Relaxed structures: P42/nmc HfO2(001) on I-42m Ag2BaGeS4(001)

4 cells of HfO2(001) on 1 of Ag2BaGeS4(001), with [010] along [010]; the film is strained by −4.4% and −4.4% in the plane and +2.7% along its normal. The learned potential PET-MAD placed the film on the substrate, for up to three pairs of terminations. DFT then relaxed up to 6 Å on each side of the interface, with the rest of the substrate held and the rest of the film rigid, and the same atoms of each slab alone.

The interface (12 Ag, 6 Ba, 6 Ge, 28 Hf, 56 O and 24 S atoms), relaxed in r2SCAN+rVV10:
132
Lattice="6.8125 0 0 0 6.8125 0 0 0 56" pbc="T T F"
S 1.258 1.415 6.816
S 5.536 5.429 6.803
Ag 6.803 3.42 6.899
Ge 6.805 0.008 7.981
Ba 3.406 3.408 8.242
S 5.498 1.253 9.313
S 1.311 5.57 9.297
Ag 0 3.415 10.003
Ag 3.403 0 10.112
S 2.094 2.119 10.885
S 4.715 4.698 10.887
Ba 0 0 12.116
Ge 3.406 3.406 12.116
S 4.7 2.113 13.367
S 2.113 4.7 13.367
Ag 3.406 0 14.116
Ag 0 3.406 14.116
S 1.293 1.293 14.866
S 5.519 5.519 14.866
Ge 0 0 16.116
Ba 3.406 3.406 16.116
S 5.519 1.293 17.367
S 1.293 5.519 17.367
Ag 3.406 0 18.117
Ag 0 3.406 18.117
S 2.113 2.113 18.866
S 4.7 4.7 18.866
Ba 0 0 20.117
Ge 3.406 3.406 20.117
S 4.7 2.113 21.368
S 2.113 4.7 21.368
Ag 3.406 0 22.117
Ag 0 3.406 22.117
S 1.293 1.293 22.867
S 5.519 5.519 22.867
Ge 0 0 24.118
Ba 3.406 3.406 24.118
S 5.528 1.276 25.391
S 1.287 5.533 25.384
Ag 6.807 3.412 25.903
Ag 3.395 0.02 26.08
S 2.04 2.107 26.832
S 4.732 4.706 26.782
Ge 3.417 3.4 27.979
Ba 6.77 6.786 28.343
Ag 3.411 0.024 29.097
S 4.622 2.044 29.19
S 2.21 4.783 29.2
O 5.372 4.285 30.886
O 5.705 0.512 31.061
O 1.838 6.734 31.102
O 0.897 3.003 31.232
Hf 5.589 2.469 31.734
Hf 1.778 4.814 31.856
Hf 5.238 5.746 32.137
Hf 1.815 1.522 32.235
O 3.694 2.204 32.505
O 0.292 5.532 32.904
O 3.398 5.219 32.958
O 0.007 1.7 33.285
O 1.788 3.459 33.723
O 5.424 3.73 33.66
O 5.154 0 33.924
O 1.999 0.444 33.953
Hf 3.639 3.321 34.49
Hf 0.18 6.755 34.69
Hf 0.158 3.212 34.948
Hf 3.544 6.632 35.015
O 3.615 1.744 35.733
O 3.508 4.805 35.835
O 0.17 5.101 35.801
O 0.105 1.455 35.976
O 1.662 3.264 36.489
O 5.412 3.294 36.456
O 2.005 6.688 36.5
O 5.046 6.67 36.524
Hf 1.816 1.572 37.517
Hf 5.223 1.572 37.517
Hf 1.816 4.979 37.517
Hf 5.223 4.979 37.517
O 0.113 1.57 38.593
O 3.519 1.57 38.593
O 0.113 4.976 38.593
O 3.519 4.976 38.593
O 1.816 3.274 39.089
O 5.222 3.274 39.089
O 1.816 6.68 39.089
O 5.222 6.68 39.089
Hf 0.113 3.274 40.164
Hf 3.519 3.274 40.164
Hf 0.113 6.68 40.164
Hf 3.519 6.68 40.164
O 0.114 1.571 41.239
O 3.52 1.571 41.239
O 0.114 4.977 41.239
O 3.52 4.977 41.239
O 1.815 3.275 41.736
O 5.221 3.275 41.736
O 1.815 6.681 41.736
O 5.221 6.681 41.736
Hf 1.816 1.572 42.81
Hf 5.223 1.572 42.81
Hf 1.816 4.979 42.81
Hf 5.223 4.979 42.81
O 0.113 1.57 43.868
O 3.519 1.57 43.868
O 0.113 4.976 43.868
O 3.519 4.976 43.868
O 1.817 3.273 44.436
O 5.223 3.273 44.436
O 1.817 6.68 44.436
O 5.223 6.68 44.436
Hf 0.112 3.271 45.484
Hf 3.518 3.271 45.484
Hf 0.112 6.677 45.484
Hf 3.518 6.677 45.484
O 0.129 1.568 46.514
O 3.535 1.568 46.514
O 0.129 4.975 46.514
O 3.535 4.975 46.514
O 1.832 3.272 47.191
O 5.239 3.272 47.191
O 1.832 6.678 47.191
O 5.239 6.678 47.191
Hf 1.829 1.568 48.196
Hf 5.235 1.568 48.196
Hf 1.829 4.975 48.196
Hf 5.235 4.975 48.196
O 0.127 1.571 49.208
O 3.533 1.571 49.208
O 0.127 4.978 49.208
O 3.533 4.978 49.208

The strained slab of P42/nmc HfO2(001) alone (28 Hf and 56 O atoms), relaxed in r2SCAN+rVV10:
84
Lattice="6.8125 0 0 0 6.8125 0 0 0 32" pbc="T T F"
O 5.391 0.969 6.879
O 5.009 4.374 6.878
O 0.986 3.161 7.171
O 2.606 6.564 7.169
Hf 5.569 2.696 7.791
Hf 4.836 6.1 7.793
Hf 1.847 1.444 8.034
Hf 1.745 4.852 8.04
O 3.517 2.371 8.461
O 0.068 5.775 8.459
O 0.125 1.779 9.149
O 3.473 5.184 9.151
O 5.018 0.225 9.707
O 5.385 3.627 9.699
O 1.927 0.327 9.772
O 1.662 3.747 9.786
Hf 3.564 3.353 10.463
Hf 0.032 6.758 10.46
Hf 0.105 3.182 10.937
Hf 3.48 6.588 10.937
O 3.478 1.736 11.653
O 0.065 5.142 11.655
O 0.079 1.374 11.858
O 3.49 4.781 11.86
O 5.386 3.26 12.41
O 1.993 6.665 12.436
O 4.983 6.671 12.428
O 1.563 3.263 12.454
Hf 1.812 1.559 13.448
Hf 5.218 1.559 13.448
Hf 1.812 4.965 13.448
Hf 5.218 4.965 13.448
O 0.108 1.557 14.523
O 3.514 1.557 14.523
O 0.108 4.963 14.523
O 3.514 4.963 14.523
O 1.811 3.261 15.02
O 5.217 3.261 15.02
O 1.811 6.667 15.02
O 5.217 6.667 15.02
Hf 0.108 3.26 16.095
Hf 3.514 3.26 16.095
Hf 0.108 6.667 16.095
Hf 3.514 6.667 16.095
O 0.109 1.558 17.17
O 3.515 1.558 17.17
O 0.109 4.964 17.17
O 3.515 4.964 17.17
O 1.81 3.262 17.666
O 5.216 3.262 17.666
O 1.81 6.668 17.666
O 5.216 6.668 17.666
Hf 1.812 1.559 18.741
Hf 5.218 1.559 18.741
Hf 1.812 4.965 18.741
Hf 5.218 4.965 18.741
O 0.108 1.557 19.799
O 3.514 1.557 19.799
O 0.108 4.963 19.799
O 3.514 4.963 19.799
O 1.812 3.26 20.366
O 5.218 3.26 20.366
O 1.812 6.667 20.366
O 5.218 6.667 20.366
Hf 0.107 3.258 21.415
Hf 3.514 3.258 21.415
Hf 0.107 6.664 21.415
Hf 3.514 6.664 21.415
O 0.124 1.555 22.444
O 3.53 1.555 22.444
O 0.124 4.961 22.444
O 3.53 4.961 22.444
O 1.827 3.258 23.122
O 5.234 3.258 23.122
O 1.827 6.665 23.122
O 5.234 6.665 23.122
Hf 1.824 1.555 24.126
Hf 5.23 1.555 24.126
Hf 1.824 4.961 24.126
Hf 5.23 4.961 24.126
O 0.122 1.558 25.139
O 3.528 1.558 25.139
O 0.122 4.964 25.139
O 3.528 4.964 25.139
